Relaxed structures from a DFT study of these cases:
- bis(cyclopentadienyl)dihydridomolybdenum adsorbed on a full inhibitor layer of aniline (bound by aniline → C6H6N* + ½ H2; 2.6 per nm²) on bare Mo(110)
- the reaction MoCp2H2 → C10H11Mo* + H* (by C-H scission; MoCp2H2 = bis(cyclopentadienyl)dihydridomolybdenum) at a full inhibitor layer of aniline (bound by aniline → C6H6N* + ½ H2; 2.6 per nm²) on bare Mo(110)
- the reaction MoCp2H2 → MoH(C5H5)2* + H* (MoCp2H2 = bis(cyclopentadienyl)dihydridomolybdenum) at a full inhibitor layer of aniline (bound by aniline → C6H6N* + ½ H2; 2.6 per nm²) on bare Mo(110)
- the reaction [C6H5N]H* + MoCp2H2 → [C6H5N]MoH(C5H5)2* + H2 (MoCp2H2 = bis(cyclopentadienyl)dihydridomolybdenum) at a full inhibitor layer of aniline (bound by aniline → C6H6N* + ½ H2; 2.6 per nm²) on bare Mo(110)
- bis(cyclopentadienyl)dihydridomolybdenum adsorbed on a full inhibitor layer of aniline (bound by aniline → C6H6N* + ½ H2; 2.6 per nm²), less one molecule per cell, on bare Mo(110)
- the reaction MoCp2H2 → MoH(C5H5)2* + H* (MoCp2H2 = bis(cyclopentadienyl)dihydridomolybdenum) at a full inhibitor layer of aniline (bound by aniline → C6H6N* + ½ H2; 2.6 per nm²), less one molecule per cell, on bare Mo(110)

They can include metastable forms and reference structures, such as a clean host or a free molecule. Learned potentials proposed many of the starting structures, and made any amorphous part.

A slab (C34H36Mo89N4), relaxed in r2SCAN+rVV10 with the first 44 atoms held:
163
Lattice="12.9631 0 0 -6.1003 11.8623 0 0 0 30" pbc="T T F"
Mo 6.482 0 6
Mo 9.15 0.539 6
Mo 11.819 1.078 6
Mo 1.525 1.618 6
Mo 4.194 2.157 6
Mo 6.863 2.696 6
Mo 9.532 3.235 6
Mo -0.762 3.774 6
Mo 1.906 4.314 6
Mo 4.575 4.853 6
Mo 7.244 5.392 6
Mo -3.05 5.931 6
Mo -0.381 6.47 6
Mo 2.288 7.01 6
Mo 4.957 7.549 6
Mo 7.625 8.088 6
Mo -2.669 8.627 6
Mo 0 9.166 6
Mo 2.669 9.706 6
Mo 5.338 10.245 6
Mo -4.957 10.784 6
Mo -2.288 11.323 6
Mo 0 0 8.223
Mo 2.669 0.539 8.223
Mo 5.338 1.078 8.223
Mo 8.007 1.618 8.223
Mo 10.676 2.157 8.223
Mo 0.381 2.696 8.223
Mo 3.05 3.235 8.223
Mo 5.719 3.774 8.223
Mo 8.388 4.314 8.223
Mo -1.906 4.853 8.223
Mo 0.763 5.392 8.223
Mo 3.431 5.931 8.223
Mo 6.1 6.47 8.223
Mo 8.769 7.01 8.223
Mo -1.525 7.549 8.223
Mo 1.144 8.088 8.223
Mo 3.813 8.627 8.223
Mo 6.482 9.166 8.223
Mo -3.813 9.706 8.223
Mo -1.144 10.245 8.223
Mo 1.525 10.784 8.223
Mo 4.194 11.323 8.223
Mo 11.821 1.064 10.439
Mo 1.516 1.598 10.378
Mo 6.867 2.68 10.439
Mo 9.536 3.233 10.44
Mo 4.587 4.857 10.43
Mo 2.29 6.995 10.44
Mo 4.947 7.529 10.378
Mo -2.664 8.612 10.437
Mo 0.006 9.164 10.439
Mo -4.944 10.787 10.429
Mo 6.474 0.043 10.463
Mo 9.173 0.539 10.517
Mo 4.186 2.155 10.475
Mo -0.791 3.799 10.458
Mo 1.916 4.31 10.474
Mo 7.232 5.408 10.456
Mo -3.057 5.974 10.462
Mo -0.357 6.47 10.516
Mo 7.618 8.087 10.476
Mo 2.641 9.731 10.457
Mo 5.347 10.24 10.473
Mo -2.298 11.339 10.456
Mo 0.497 2.655 12.547
Mo 8.46 4.296 12.535
Mo 3.929 8.588 12.544
Mo -1.069 10.224 12.534
Mo 2.71 0.548 12.607
Mo 3.028 3.253 12.574
Mo 5.637 3.761 12.628
Mo -1.855 4.832 12.604
Mo 3.441 5.922 12.645
Mo 6.141 6.48 12.613
Mo 6.462 9.183 12.573
Mo -3.888 9.695 12.629
Mo 1.574 10.763 12.605
Mo -6.094 11.852 12.641
Mo 7.983 1.696 12.743
Mo 10.756 2.137 12.712
Mo -1.545 7.626 12.737
Mo 1.226 8.067 12.713
Mo 5.329 1.03 12.796
Mo 0.708 5.443 12.758
Mo 8.767 6.959 12.781
Mo 4.139 11.376 12.758
N 7.366 5.873 14.327
N -2.18 11.82 14.344
N -0.705 4.611 14.396
N 2.729 10.541 14.394
C 7.079 4.457 14.471
C -2.455 10.399 14.485
C -0.639 3.185 14.565
C 2.798 9.115 14.564
C 0.779 1.149 14.722
C 0.682 2.605 14.713
C 8.164 3.506 14.682
C 4.226 7.085 14.733
C 4.12 8.539 14.713
C -1.365 9.455 14.694
C 11.278 0.936 14.796
C 6.553 1.623 14.845
C 5.467 2.598 14.804
C 5.742 4.015 14.787
C 1.76 6.864 14.795
C -2.963 7.557 14.828
C -4.056 8.524 14.779
C -3.791 9.942 14.789
C 12.594 0.311 14.865
C 7.913 2.105 14.937
C 11.149 2.381 14.852
C 3.078 6.246 14.871
C -1.611 8.051 14.937
C 1.624 8.31 14.853
H 9.091 3.941 15.039
H 1.731 0.758 15.068
H 5.177 6.697 15.086
H -0.436 9.886 15.051
H 4.509 2.323 15.237
H 1.454 3.197 15.201
H -0.932 5.123 15.249
H 7.951 8.23 15.201
H 4.893 9.143 15.185
H 2.514 11.054 15.249
H 3.941 0.422 15.256
H 10.477 0.37 15.264
H 6.355 0.666 15.318
H 5.049 4.696 15.254
H 0.959 6.294 15.259
H 7.438 6.301 15.256
H -3.162 6.604 15.31
H -4.5 10.612 15.252
H 10.347 2.822 15.428
H 3.166 5.312 15.416
H 0.825 8.746 15.436
H 6.581 11.243 15.417
H -0.905 7.497 15.546
H 8.616 1.555 15.553
H 6.364 8.357 16.937
H 6.582 3.491 17.113
H 6.663 5.93 17.089
H 8.777 6.06 17.323
H -3.959 8.499 17.38
H 9.216 3.654 17.472
C 6.861 8.159 17.875
C 7.07 3.796 18.024
C 8.254 8.239 18.111
C 8.468 3.885 18.214
Mo 7.571 6.029 18.505
C 6.212 7.755 19.077
C 6.422 4.201 19.224
H 5.148 7.658 19.219
H 5.359 4.2 19.402
C 8.723 4.35 19.532
C 8.502 7.884 19.462
H -3.497 7.873 19.944
H 9.694 4.487 19.979
C 7.236 7.593 20.065
C 7.451 4.538 20.164
H 7.077 7.332 21.099
H 7.296 4.845 21.185

A slab (C34H36Mo89N4), relaxed in r2SCAN+rVV10 with the first 44 atoms held:
163
Lattice="12.9631 0 0 -6.1003 11.8623 0 0 0 30" pbc="T T F"
Mo 6.482 0 6
Mo 9.15 0.539 6
Mo 11.819 1.078 6
Mo 1.525 1.618 6
Mo 4.194 2.157 6
Mo 6.863 2.696 6
Mo 9.532 3.235 6
Mo -0.762 3.774 6
Mo 1.906 4.314 6
Mo 4.575 4.853 6
Mo 7.244 5.392 6
Mo -3.05 5.931 6
Mo -0.381 6.47 6
Mo 2.288 7.01 6
Mo 4.957 7.549 6
Mo 7.625 8.088 6
Mo -2.669 8.627 6
Mo 0 9.166 6
Mo 2.669 9.706 6
Mo 5.338 10.245 6
Mo -4.957 10.784 6
Mo -2.288 11.323 6
Mo 0 0 8.223
Mo 2.669 0.539 8.223
Mo 5.338 1.078 8.223
Mo 8.007 1.618 8.223
Mo 10.676 2.157 8.223
Mo 0.381 2.696 8.223
Mo 3.05 3.235 8.223
Mo 5.719 3.774 8.223
Mo 8.388 4.314 8.223
Mo -1.906 4.853 8.223
Mo 0.763 5.392 8.223
Mo 3.431 5.931 8.223
Mo 6.1 6.47 8.223
Mo 8.769 7.01 8.223
Mo -1.525 7.549 8.223
Mo 1.144 8.088 8.223
Mo 3.813 8.627 8.223
Mo 6.482 9.166 8.223
Mo -3.813 9.706 8.223
Mo -1.144 10.245 8.223
Mo 1.525 10.784 8.223
Mo 4.194 11.323 8.223
Mo 11.822 1.065 10.439
Mo 1.516 1.598 10.375
Mo 6.867 2.68 10.438
Mo 9.537 3.232 10.44
Mo 4.587 4.856 10.428
Mo 2.29 6.997 10.439
Mo 4.947 7.53 10.376
Mo -2.665 8.612 10.437
Mo 0.007 9.164 10.439
Mo -4.945 10.786 10.428
Mo 6.475 0.043 10.461
Mo 9.174 0.539 10.517
Mo 4.187 2.156 10.474
Mo -0.792 3.799 10.459
Mo 1.914 4.307 10.471
Mo 7.233 5.408 10.455
Mo -3.058 5.975 10.461
Mo -0.358 6.47 10.515
Mo 7.618 8.087 10.476
Mo 2.64 9.73 10.458
Mo 5.347 10.239 10.473
Mo -2.298 11.34 10.456
Mo 0.499 2.654 12.548
Mo 8.462 4.295 12.535
Mo 3.932 8.586 12.549
Mo -1.066 10.223 12.532
Mo 2.71 0.552 12.608
Mo 3.028 3.251 12.571
Mo 5.639 3.764 12.627
Mo -1.857 4.832 12.605
Mo 3.437 5.919 12.636
Mo 6.138 6.483 12.611
Mo 6.461 9.182 12.575
Mo -3.889 9.697 12.627
Mo 1.575 10.764 12.606
Mo -6.093 11.85 12.637
Mo 7.983 1.695 12.742
Mo 10.754 2.133 12.714
Mo -1.548 7.625 12.737
Mo 1.225 8.064 12.714
Mo 5.33 1.032 12.794
Mo 0.708 5.443 12.758
Mo 8.76 6.96 12.786
Mo 4.141 11.375 12.76
N 7.352 5.889 14.334
N -2.176 11.82 14.339
N -0.705 4.607 14.395
N 2.73 10.535 14.395
C 7.075 4.47 14.478
C -2.451 10.399 14.481
C -0.639 3.18 14.565
C 2.799 9.109 14.565
C 0.779 1.144 14.72
C 0.681 2.6 14.715
C 8.165 3.526 14.694
C 4.219 7.073 14.71
C 4.119 8.529 14.715
C -1.363 9.454 14.694
C 11.275 0.933 14.794
C 6.562 1.632 14.846
C 5.471 2.6 14.806
C 5.74 4.015 14.784
C 1.752 6.86 14.793
C -2.968 7.56 14.821
C -4.061 8.53 14.785
C -3.787 9.945 14.786
C 12.591 0.306 14.857
C 7.919 2.122 14.941
C 11.147 2.379 14.852
C 3.069 6.234 14.855
C -1.613 8.05 14.935
C 1.622 8.306 14.851
H 1.731 0.752 15.062
H 9.092 3.959 15.055
H 5.175 6.69 15.054
H -0.433 9.883 15.05
H 4.516 2.321 15.241
H 1.453 3.19 15.204
H 5.027 4.694 15.222
H -0.932 5.117 15.249
H 7.956 8.243 15.234
H 4.892 9.11 15.216
H -4.494 10.626 15.233
H 3.955 0.419 15.252
H 10.476 0.367 15.266
H 6.37 0.673 15.317
H 0.953 6.292 15.262
H 7.396 6.344 15.253
H -3.169 6.607 15.302
H 2.514 11.047 15.251
H 10.351 2.819 15.437
H 3.152 5.295 15.395
H 0.826 8.743 15.438
H 6.575 11.229 15.396
H -0.908 7.493 15.544
H 8.626 1.571 15.552
H 7.026 4.249 17.146
H 4.822 5.775 17.193
H 8.224 6.395 17.215
H 6.467 7.574 17.173
H -3.173 8.278 17.299
H 7.569 9.757 17.272
C 6.652 4.79 18
C 5.484 5.59 18.024
C -3.852 8.404 18.127
C 7.933 9.187 18.112
Mo 7.307 6.971 18.512
C 7.259 4.835 19.287
C 5.339 6.148 19.321
C -3.73 7.795 19.406
C 7.295 9.081 19.377
H 8.137 4.29 19.593
H 4.528 6.776 19.652
H -2.914 7.173 19.737
H 6.396 9.593 19.68
C 6.436 5.671 20.109
C 8.109 8.223 20.185
H 6.595 5.877 21.155
H 7.927 7.974 21.217

A slab (C34H36Mo89N4), relaxed in r2SCAN+rVV10 with the first 44 atoms held:
163
Lattice="12.9631 0 0 -6.1003 11.8623 0 0 0 30" pbc="T T F"
Mo 6.482 0 6
Mo 9.15 0.539 6
Mo 11.819 1.078 6
Mo 1.525 1.618 6
Mo 4.194 2.157 6
Mo 6.863 2.696 6
Mo 9.532 3.235 6
Mo -0.762 3.774 6
Mo 1.906 4.314 6
Mo 4.575 4.853 6
Mo 7.244 5.392 6
Mo -3.05 5.931 6
Mo -0.381 6.47 6
Mo 2.288 7.01 6
Mo 4.957 7.549 6
Mo 7.625 8.088 6
Mo -2.669 8.627 6
Mo 0 9.166 6
Mo 2.669 9.706 6
Mo 5.338 10.245 6
Mo -4.957 10.784 6
Mo -2.288 11.323 6
Mo 0 0 8.223
Mo 2.669 0.539 8.223
Mo 5.338 1.078 8.223
Mo 8.007 1.618 8.223
Mo 10.676 2.157 8.223
Mo 0.381 2.696 8.223
Mo 3.05 3.235 8.223
Mo 5.719 3.774 8.223
Mo 8.388 4.314 8.223
Mo -1.906 4.853 8.223
Mo 0.763 5.392 8.223
Mo 3.431 5.931 8.223
Mo 6.1 6.47 8.223
Mo 8.769 7.01 8.223
Mo -1.525 7.549 8.223
Mo 1.144 8.088 8.223
Mo 3.813 8.627 8.223
Mo 6.482 9.166 8.223
Mo -3.813 9.706 8.223
Mo -1.144 10.245 8.223
Mo 1.525 10.784 8.223
Mo 4.194 11.323 8.223
Mo 9.154 0.546 10.441
Mo 1.503 1.593 10.435
Mo 6.865 2.683 10.432
Mo 9.54 3.232 10.441
Mo -0.766 3.808 10.446
Mo 4.582 4.834 10.433
Mo 2.29 6.996 10.408
Mo 4.96 7.527 10.374
Mo -2.674 8.613 10.435
Mo -0.007 9.157 10.423
Mo 2.638 9.749 10.423
Mo 6.478 0.024 10.473
Mo 11.794 1.061 10.513
Mo 4.185 2.129 10.498
Mo 1.921 4.324 10.454
Mo 7.24 5.399 10.463
Mo -3.051 5.963 10.455
Mo -0.359 6.485 10.492
Mo 7.621 8.073 10.491
Mo 5.379 10.255 10.507
Mo -4.955 10.794 10.487
Mo -2.301 11.32 10.461
Mo 3.876 8.602 12.413
Mo 0.336 2.771 12.498
Mo 1.557 10.742 12.524
Mo 10.71 2.132 12.606
Mo 3.022 3.211 12.644
Mo 5.656 3.725 12.649
Mo 8.452 4.309 12.559
Mo -1.849 4.839 12.59
Mo 3.489 5.882 12.616
Mo 6.132 6.463 12.649
Mo -3.871 9.648 12.628
Mo -1.123 10.263 12.552
Mo 5.345 1.023 12.739
Mo 7.996 1.653 12.668
Mo 0.738 5.532 12.686
Mo 8.774 6.957 12.738
Mo -1.509 7.607 12.676
Mo 1.232 8.07 12.699
Mo 6.376 9.179 12.703
Mo 2.584 0.623 12.813
Mo 4.117 11.345 12.808
Mo -6.08 11.829 12.979
H 10.395 0.763 14.145
N -0.514 4.853 14.349
N 7.469 5.746 14.291
H 6.587 10.425 14.258
N -2.093 11.662 14.295
C -0.723 2.419 14.547
C 7.182 4.331 14.478
C 4.461 8.332 14.521
C -2.358 10.246 14.494
C 2.157 2.121 14.644
C 1.495 3.419 14.588
C 0.077 3.583 14.594
C 4.451 6.876 14.559
C 1.284 0.903 14.726
C 8.266 3.37 14.691
C 1.96 6.901 14.749
C 3.229 9.037 14.652
C -1.249 9.333 14.704
N 3.317 10.444 14.721
C 6.623 1.519 14.8
C 5.552 2.494 14.781
H 11.183 2.618 14.777
C 5.835 3.909 14.796
C 3.228 6.171 14.806
C -2.808 7.409 14.799
C -3.919 8.345 14.755
C 1.961 8.362 14.821
C -3.686 9.765 14.773
C -0.175 1.105 14.917
C 7.968 1.982 14.883
H 2.071 4.283 14.874
C -1.473 7.93 14.91
H 5.35 8.832 14.928
H 5.339 6.452 15.018
H -0.313 9.753 15.049
H 9.213 3.737 15.078
H 4.187 0.265 15.189
H 6.424 0.546 15.239
H -0.63 5.426 15.182
H 7.617 6.215 15.189
H -2.979 6.426 15.226
H 8.107 8.065 15.222
H 2.517 10.844 15.21
H 4.626 2.217 15.263
H 5.175 4.569 15.341
H 1.154 6.426 15.297
H -4.414 10.365 15.291
Mo 5.193 11.381 15.255
H 8.695 1.356 15.362
H 2.962 2.081 15.378
H 1.669 0.207 15.464
H 3.287 5.313 15.468
H -0.731 7.379 15.474
H 1.243 8.832 15.491
H -0.394 0.782 15.986
H 10.208 1.893 16.205
C 10.348 1.054 16.879
H 8.228 0.253 17.076
H 4.34 8.003 17.25
C 5.312 10.016 17.198
C 6.542 8.082 17.339
C 5.252 8.585 17.261
C 7.443 9.175 17.344
C 6.705 10.364 17.281
H 6.817 7.036 17.416
H -4.446 9.106 17.443
C 9.171 0.499 17.546
H 7.094 11.337 17.544
H 4.515 10.612 17.624
H -0.705 1.78 17.849
C 11.3 1.287 17.964
C 9.455 0.315 18.873
C 10.779 0.811 19.133
H 2.703 11.723 19.606
H 11.272 0.8 20.096

A slab (C34H36Mo89N4, net moment 1.7 μB), relaxed in r2SCAN+rVV10 with the first 44 atoms held:
163
Lattice="12.9631 0 0 -6.1003 11.8623 0 0 0 30" pbc="T T F"
Mo 6.482 0 6
Mo 9.15 0.539 6
Mo 11.819 1.078 6
Mo 1.525 1.618 6
Mo 4.194 2.157 6
Mo 6.863 2.696 6
Mo 9.532 3.235 6
Mo -0.762 3.774 6
Mo 1.906 4.314 6
Mo 4.575 4.853 6
Mo 7.244 5.392 6
Mo -3.05 5.931 6
Mo -0.381 6.47 6
Mo 2.288 7.01 6
Mo 4.957 7.549 6
Mo 7.625 8.088 6
Mo -2.669 8.627 6
Mo 0 9.166 6
Mo 2.669 9.706 6
Mo 5.338 10.245 6
Mo -4.957 10.784 6
Mo -2.288 11.323 6
Mo 0 0 8.223
Mo 2.669 0.539 8.223
Mo 5.338 1.078 8.223
Mo 8.007 1.618 8.223
Mo 10.676 2.157 8.223
Mo 0.381 2.696 8.223
Mo 3.05 3.235 8.223
Mo 5.719 3.774 8.223
Mo 8.388 4.314 8.223
Mo -1.906 4.853 8.223
Mo 0.763 5.392 8.223
Mo 3.431 5.931 8.223
Mo 6.1 6.47 8.223
Mo 8.769 7.01 8.223
Mo -1.525 7.549 8.223
Mo 1.144 8.088 8.223
Mo 3.813 8.627 8.223
Mo 6.482 9.166 8.223
Mo -3.813 9.706 8.223
Mo -1.144 10.245 8.223
Mo 1.525 10.784 8.223
Mo 4.194 11.323 8.223
Mo 9.156 0.543 10.444
Mo 1.502 1.594 10.435
Mo 6.864 2.682 10.432
Mo 9.538 3.233 10.44
Mo -0.765 3.81 10.446
Mo 4.58 4.837 10.436
Mo 2.29 6.999 10.415
Mo 4.958 7.53 10.381
Mo -2.674 8.613 10.433
Mo -0.006 9.156 10.422
Mo 2.641 9.742 10.426
Mo 6.478 0.023 10.471
Mo 11.795 1.068 10.504
Mo 4.183 2.13 10.501
Mo 1.921 4.326 10.458
Mo 7.238 5.4 10.465
Mo -3.051 5.963 10.455
Mo -0.36 6.484 10.494
Mo 7.624 8.072 10.488
Mo 5.372 10.252 10.497
Mo -4.954 10.799 10.483
Mo -2.3 11.321 10.458
Mo 3.891 8.611 12.442
Mo 0.339 2.762 12.496
Mo 1.552 10.746 12.518
Mo 10.71 2.121 12.597
Mo 3.022 3.206 12.647
Mo 5.651 3.731 12.647
Mo 8.454 4.307 12.561
Mo -1.847 4.833 12.592
Mo 3.486 5.897 12.621
Mo -3.861 9.646 12.623
Mo -1.122 10.259 12.552
Mo 5.343 1.019 12.739
Mo 7.986 1.658 12.672
Mo 0.739 5.529 12.69
Mo 6.133 6.466 12.653
Mo 8.778 6.953 12.74
Mo -1.506 7.603 12.679
Mo 1.227 8.073 12.697
Mo 6.401 9.185 12.665
Mo 2.582 0.614 12.813
Mo 4.106 11.351 12.782
Mo 6.881 11.796 12.955
H 10.356 0.749 14.106
H 6.586 10.435 14.245
N 7.469 5.747 14.295
N -2.094 11.657 14.297
N -0.517 4.822 14.351
C -0.722 2.376 14.533
C 7.179 4.333 14.479
C -2.358 10.241 14.497
C 1.49 3.395 14.598
C 0.073 3.549 14.592
C 4.443 6.891 14.572
C 4.459 8.348 14.57
C 1.291 0.879 14.732
C 2.158 2.102 14.65
C 8.26 3.371 14.695
C 1.954 6.915 14.746
C 3.233 9.052 14.692
C -1.248 9.327 14.701
C 6.615 1.521 14.798
C 5.545 2.498 14.781
H 11.182 2.574 14.759
C 5.83 3.912 14.795
C 3.219 6.182 14.81
C -2.807 7.401 14.803
C -3.916 8.337 14.761
C 1.958 8.378 14.819
C -3.685 9.755 14.774
N 3.321 10.458 14.765
C -0.163 1.071 14.937
C 7.96 1.984 14.886
H 2.059 4.265 14.887
C -1.47 7.922 14.909
H 5.334 6.456 15.018
H 5.358 8.819 14.977
H -0.314 9.749 15.047
H 9.21 3.736 15.078
H 4.183 0.263 15.189
H 6.415 0.549 15.238
H -0.637 5.389 15.188
H 7.627 6.211 15.193
H -2.977 6.42 15.232
H 8.107 8.056 15.224
H 2.5 10.859 15.215
H 4.619 2.223 15.262
H 5.167 4.572 15.335
H 1.143 6.442 15.291
H -4.419 10.356 15.28
H 8.686 1.354 15.361
H 2.966 2.062 15.38
Mo 5.162 11.395 15.373
H 1.687 0.182 15.463
H 3.274 5.32 15.468
H -0.729 7.373 15.477
H 1.231 8.844 15.481
H -0.359 0.796 16.026
H 10.199 1.897 16.223
C 10.334 1.069 16.915
H 8.21 0.266 17.094
H 4.379 8.052 17.285
C 5.287 8.638 17.318
C 5.335 10.078 17.316
H 6.858 7.098 17.397
C 6.577 8.144 17.37
C 7.475 9.245 17.422
C 6.734 10.424 17.416
H -4.412 9.174 17.5
C 9.14 0.534 17.578
H -5.844 11.401 17.672
H 4.553 10.64 17.81
H -0.74 1.829 17.903
C 11.261 1.344 18.015
C 9.393 0.406 18.915
C 10.711 0.915 19.187
H 2.621 11.846 19.651
H 11.178 0.949 20.162

A slab (C28H30Mo89N3), relaxed in r2SCAN+rVV10 with the first 44 atoms held:
150
Lattice="12.9631 0 0 -6.1003 11.8623 0 0 0 25" pbc="T T F"
Mo 6.482 0 6
Mo 9.15 0.539 6
Mo 11.819 1.078 6
Mo 1.525 1.618 6
Mo 4.194 2.157 6
Mo 6.863 2.696 6
Mo 9.532 3.235 6
Mo -0.762 3.774 6
Mo 1.906 4.314 6
Mo 4.575 4.853 6
Mo 7.244 5.392 6
Mo -3.05 5.931 6
Mo -0.381 6.47 6
Mo 2.288 7.01 6
Mo 4.957 7.549 6
Mo 7.625 8.088 6
Mo -2.669 8.627 6
Mo 0 9.166 6
Mo 2.669 9.706 6
Mo 5.338 10.245 6
Mo -4.957 10.784 6
Mo -2.288 11.323 6
Mo 0 0 8.223
Mo 2.669 0.539 8.223
Mo 5.338 1.078 8.223
Mo 8.007 1.618 8.223
Mo 10.676 2.157 8.223
Mo 0.381 2.696 8.223
Mo 3.05 3.235 8.223
Mo 5.719 3.774 8.223
Mo 8.388 4.314 8.223
Mo -1.906 4.853 8.223
Mo 0.763 5.392 8.223
Mo 3.431 5.931 8.223
Mo 6.1 6.47 8.223
Mo 8.769 7.01 8.223
Mo -1.525 7.549 8.223
Mo 1.144 8.088 8.223
Mo 3.813 8.627 8.223
Mo 6.482 9.166 8.223
Mo -3.813 9.706 8.223
Mo -1.144 10.245 8.223
Mo 1.525 10.784 8.223
Mo 4.194 11.323 8.223
Mo 11.818 1.068 10.429
Mo 1.54 1.58 10.402
Mo 6.874 2.695 10.419
Mo 9.54 3.235 10.441
Mo -0.782 3.799 10.442
Mo 4.581 4.86 10.428
Mo 2.28 7.008 10.44
Mo 4.95 7.534 10.375
Mo -4.963 10.778 10.419
Mo 6.456 0.013 10.499
Mo 9.169 0.542 10.504
Mo 4.195 2.163 10.46
Mo 1.922 4.314 10.47
Mo 7.239 5.406 10.456
Mo -3.067 5.963 10.451
Mo -0.356 6.465 10.485
Mo 7.624 8.09 10.481
Mo -2.657 8.622 10.491
Mo -0.015 9.18 10.459
Mo 2.634 9.735 10.469
Mo 5.342 10.251 10.455
Mo -2.296 11.316 10.484
Mo 0.494 2.672 12.507
Mo 8.469 4.311 12.534
Mo 3.932 8.603 12.487
Mo 2.678 0.56 12.56
Mo 3.023 3.275 12.577
Mo 5.656 3.761 12.619
Mo -1.848 4.835 12.606
Mo 6.156 6.47 12.606
Mo -1.571 7.604 12.633
Mo 6.49 9.19 12.594
Mo -3.898 9.705 12.646
Mo 1.575 10.74 12.622
Mo 6.847 11.852 12.628
Mo 5.334 1.082 12.66
Mo 8.01 1.696 12.719
Mo 10.759 2.139 12.707
Mo 0.714 5.459 12.739
Mo 3.44 5.938 12.655
Mo 1.166 8.049 12.701
Mo 4.163 11.386 12.731
Mo 8.776 6.966 12.784
Mo -1.157 10.201 12.827
H -2.741 7.578 14.249
N 7.366 5.815 14.308
C 7.086 4.396 14.447
N -0.619 4.631 14.375
H -0.133 10.376 14.391
H -3.696 10.512 14.351
N 2.894 10.581 14.366
C 0.89 1.164 14.64
C -0.534 3.207 14.551
C 3.012 9.168 14.563
C 0.797 2.626 14.661
C 8.181 3.443 14.655
C 4.339 7.091 14.685
C 4.306 8.557 14.664
C 12.697 0.351 14.837
C 11.387 0.967 14.814
C 6.561 1.569 14.783
C 11.252 2.407 14.849
C 5.482 2.545 14.786
C 5.757 3.953 14.793
C 1.824 8.399 14.817
H 1.854 0.741 14.944
C 7.918 2.045 14.909
C 3.162 6.299 14.879
C 1.873 6.964 14.851
H 9.102 3.863 15.041
H 5.272 6.663 15.036
H 1.585 3.208 15.139
H 5.127 9.123 15.103
C -1.059 10.049 15.116
H 6.354 0.6 15.225
H 4.523 2.243 15.194
H -0.857 5.149 15.22
H 7.335 6.265 15.219
H 7.134 8.133 15.202
H 2.653 11.093 15.216
H 6.694 11.222 15.248
H 10.594 0.39 15.28
H 5.059 4.634 15.255
H 1.056 6.443 15.343
H 1.037 8.926 15.323
Mo -3.015 9.162 15.327
H 10.461 2.848 15.444
H 3.234 5.359 15.415
H 8.615 1.49 15.527
H 4.147 0.145 15.684
H -0.445 7.967 15.719
C 7.886 8.319 15.952
C -0.841 8.922 16.027
C -1.637 11.028 16.015
H 9.056 6.396 16.1
C 8.891 7.41 16.426
C -4.878 9.55 16.635
H 7.492 10.443 16.558
C -3.334 8.061 17.441
C -0.706 9.458 17.378
C -1.19 10.727 17.37
C -3.818 9.374 17.561
H -2.515 7.631 17.992
H -0.374 8.895 18.24
H -3.439 10.129 18.227
H -1.321 11.378 18.224
